Relaxed structures: Fm-3m Cu(111) on I4/mmm RbAgO(110)

15 cells of Cu(111) on 2 of RbAgO(110), with [10-1] along [1-1-1]; the film is strained by +1.9% and −3.9% in the plane and +0.8% along its normal. The learned potential PET-MAD placed the film on the substrate, for up to three pairs of terminations. DFT then relaxed up to 6 Å on each side of the interface, with the rest of the substrate held and the rest of the film rigid, and the same atoms of each slab alone.

The interface (Ag24Cu90O24Rb24), relaxed in r2SCAN+rVV10:
162
Lattice="-2.8728 7.0481 0 -8.6185 -7.0481 0 0 0 44.8" pbc="T T F"
Rb -8.615 -4.753 6.758
Rb -5.739 -2.295 6.759
Rb -5.742 2.295 6.758
Rb -2.866 4.753 6.759
O -8.611 -2.053 7.086
O -2.865 -2.053 7.086
Ag -8.615 0 7.064
Ag -2.87 0 7.064
O -8.617 2.053 7.091
O -2.871 2.053 7.091
Ag -8.613 -2.065 9.132
Ag -2.868 -2.065 9.132
Ag -8.617 2.071 9.135
Ag -2.871 2.071 9.135
O -8.618 -2.046 11.18
O -2.873 -2.046 11.18
Ag -8.618 0 11.19
Ag -2.873 0 11.19
O -8.618 2.046 11.18
O -2.873 2.046 11.18
Rb -8.618 -4.84 11.343
Rb -5.746 -2.209 11.343
Rb -5.746 2.209 11.343
Rb -2.873 4.84 11.343
Rb -8.618 -2.209 13.974
Rb -2.873 -2.209 13.974
Rb -8.618 2.209 13.974
Rb -2.873 2.209 13.974
O -8.618 -5.002 14.137
O -5.746 -2.046 14.137
Ag -5.746 0 14.127
Ag 0 0 14.127
O -5.746 2.046 14.137
O -2.873 5.002 14.137
Ag -8.618 -4.993 16.183
Ag -5.746 -2.055 16.183
Ag -5.746 2.055 16.183
Ag -2.873 4.993 16.183
O -8.618 -5.002 18.229
O -5.746 -2.046 18.229
Ag -5.746 0 18.238
Ag 0 0 18.238
O -5.746 2.046 18.229
O -2.873 5.002 18.229
Rb -8.618 -2.209 18.391
Rb -2.873 -2.209 18.391
Rb -8.618 2.209 18.391
Rb -2.873 2.209 18.391
Rb -8.618 -4.84 21.022
Rb -5.746 -2.209 21.022
Rb -5.746 2.209 21.022
Rb -2.873 4.84 21.022
O -8.616 -2.055 21.142
Ag -8.615 -0.016 21.145
Ag -2.876 0.008 21.121
O -2.873 2.048 21.101
O -2.883 -2.03 21.22
O -8.61 2.023 21.226
Ag -8.672 -2.049 23.198
Ag -2.828 2.039 23.151
Ag -2.918 -1.877 23.279
Ag -8.578 1.872 23.286
Rb -8.586 -4.936 24.981
Rb -5.796 -2.279 25.05
Rb -5.693 2.259 25.036
Rb -2.924 4.906 24.977
O -8.712 -2.226 25.238
O -2.801 2.205 25.174
O -2.926 -1.95 25.352
O -8.57 1.937 25.359
Ag -8.661 -0.162 25.48
Ag -2.84 0.153 25.46
Cu -2.767 -1.698 27.492
Cu -8.694 1.697 27.516
Cu -9.244 -2.565 27.645
Cu -2.2 2.573 27.738
Cu -10.229 -0.209 27.825
Cu -1.231 0.212 27.82
Cu -5.247 -1.174 27.948
Cu -7.703 -0.697 27.879
Cu -3.743 0.693 27.875
Cu -6.187 1.165 27.944
Cu -4.669 3.06 27.944
Cu -3.139 4.949 27.942
Cu -8.327 -4.934 27.951
Cu -6.784 -3.059 27.953
Cu -7.146 3.507 27.951
Cu -2.63 -0.238 29.847
Cu -2.036 4.002 29.85
Cu -7.199 -5.841 29.885
Cu -5.694 -3.98 29.907
Cu -8.211 -3.478 29.909
Cu -4.144 -2.088 29.918
Cu -6.664 -1.601 29.95
Cu -9.151 -1.157 29.861
Cu -7.647 0.754 29.877
Cu -1.122 1.661 29.894
Cu -3.569 2.135 29.91
Cu -4.569 4.521 29.892
Cu -3.004 6.394 29.912
Cu -5.108 0.265 29.962
Cu -6.068 2.606 29.97
Cu -8.66 -6.302 31.965
Cu -7.136 -4.424 31.964
Cu -9.628 -3.962 31.965
Cu -5.597 -2.552 31.975
Cu -8.097 -2.076 31.977
Cu -10.577 -1.618 31.953
Cu -1.574 -1.134 31.963
Cu -4.058 -0.675 31.984
Cu -6.565 -0.187 31.978
Cu -9.05 0.263 31.967
Cu -2.532 1.196 31.967
Cu -5.011 1.68 31.997
Cu -7.52 2.148 31.981
Cu -3.489 3.565 31.953
Cu -5.976 4.031 31.99
Cu -8.551 -4.866 34.042
Cu -4.529 -3.456 34.042
Cu -7.019 -2.986 34.042
Cu -9.509 -2.517 34.042
Cu -2.997 -1.577 34.042
Cu -5.487 -1.107 34.042
Cu -7.977 -0.637 34.042
Cu -10.466 -0.167 34.042
Cu -1.465 0.303 34.042
Cu -3.955 0.773 34.042
Cu -6.444 1.242 34.042
Cu -8.934 1.712 34.042
Cu -2.423 2.652 34.042
Cu -4.912 3.122 34.042
Cu -3.38 5.001 34.042
Cu -7.445 -5.782 36.085
Cu -5.912 -3.902 36.085
Cu -8.402 -3.432 36.085
Cu -4.38 -2.023 36.085
Cu -6.87 -1.553 36.085
Cu -9.36 -1.083 36.085
Cu -2.848 -0.143 36.085
Cu -5.338 0.327 36.085
Cu -7.828 0.797 36.085
Cu -1.316 1.736 36.085
Cu -3.806 2.206 36.085
Cu -6.296 2.676 36.085
Cu -2.274 4.086 36.085
Cu -4.763 4.556 36.085
Cu -3.231 6.435 36.085
Cu -8.82 -6.224 38.124
Cu -7.288 -4.345 38.124
Cu -9.777 -3.875 38.124
Cu -5.756 -2.465 38.124
Cu -8.245 -1.996 38.124
Cu -10.735 -1.526 38.124
Cu -1.734 -1.056 38.124
Cu -4.223 -0.586 38.124
Cu -6.713 -0.116 38.124
Cu -9.203 0.354 38.124
Cu -2.691 1.294 38.124
Cu -5.181 1.763 38.124
Cu -7.671 2.233 38.124
Cu -3.649 3.643 38.124
Cu -6.139 4.113 38.124

The strained slab of Fm-3m Cu(111) alone (Cu90), relaxed in r2SCAN+rVV10:
90
Lattice="-2.8728 7.0481 0 -8.6185 -7.0481 0 0 0 24" pbc="T T F"
Cu -8.293 -4.947 6.839
Cu -6.761 -3.068 6.84
Cu -9.251 -2.598 6.84
Cu -2.739 -1.658 6.84
Cu -5.229 -1.188 6.84
Cu -7.719 -0.718 6.84
Cu -10.208 -0.248 6.84
Cu -1.207 0.222 6.84
Cu -3.697 0.692 6.84
Cu -6.186 1.161 6.84
Cu -8.676 1.631 6.839
Cu -2.164 2.571 6.84
Cu -4.654 3.041 6.84
Cu -7.144 3.51 6.84
Cu -3.122 4.921 6.839
Cu -7.197 -5.846 8.889
Cu -5.664 -3.967 8.889
Cu -8.154 -3.497 8.889
Cu -4.132 -2.087 8.889
Cu -6.622 -1.617 8.889
Cu -9.111 -1.147 8.889
Cu -2.6 -0.208 8.889
Cu -5.09 0.262 8.889
Cu -7.58 0.732 8.889
Cu -1.068 1.672 8.889
Cu -3.557 2.142 8.889
Cu -6.047 2.611 8.89
Cu -2.026 4.021 8.889
Cu -4.515 4.491 8.889
Cu -2.983 6.37 8.89
Cu -8.612 -6.3 10.959
Cu -7.08 -4.421 10.959
Cu -9.569 -3.951 10.959
Cu -5.548 -2.541 10.959
Cu -8.037 -2.072 10.959
Cu -10.527 -1.602 10.959
Cu -1.525 -1.132 10.959
Cu -4.015 -0.662 10.959
Cu -6.505 -0.192 10.958
Cu -8.995 0.278 10.959
Cu -2.483 1.217 10.959
Cu -4.973 1.687 10.959
Cu -7.463 2.157 10.959
Cu -3.441 3.567 10.959
Cu -5.931 4.037 10.959
Cu -8.482 -4.853 13.026
Cu -4.46 -3.443 13.026
Cu -6.95 -2.974 13.026
Cu -9.44 -2.504 13.026
Cu -2.928 -1.564 13.026
Cu -5.418 -1.094 13.026
Cu -7.908 -0.624 13.026
Cu -10.398 -0.154 13.026
Cu -1.396 0.315 13.026
Cu -3.886 0.785 13.026
Cu -6.376 1.255 13.026
Cu -8.865 1.725 13.026
Cu -2.354 2.665 13.026
Cu -4.843 3.135 13.026
Cu -3.311 5.014 13.026
Cu -7.376 -5.769 15.069
Cu -5.844 -3.889 15.069
Cu -8.333 -3.419 15.069
Cu -4.312 -2.01 15.069
Cu -6.801 -1.54 15.069
Cu -9.291 -1.07 15.069
Cu -2.779 -0.13 15.069
Cu -5.269 0.34 15.069
Cu -7.759 0.809 15.069
Cu -1.247 1.749 15.069
Cu -3.737 2.219 15.069
Cu -6.227 2.689 15.069
Cu -2.205 4.099 15.069
Cu -4.694 4.569 15.069
Cu -3.162 6.448 15.069
Cu -8.751 -6.212 17.108
Cu -7.219 -4.332 17.108
Cu -9.709 -3.862 17.108
Cu -5.687 -2.453 17.108
Cu -8.176 -1.983 17.108
Cu -10.666 -1.513 17.108
Cu -1.665 -1.043 17.108
Cu -4.154 -0.573 17.108
Cu -6.644 -0.103 17.108
Cu -9.134 0.367 17.108
Cu -2.622 1.306 17.108
Cu -5.112 1.776 17.108
Cu -7.602 2.246 17.108
Cu -3.58 3.656 17.108
Cu -6.07 4.126 17.108
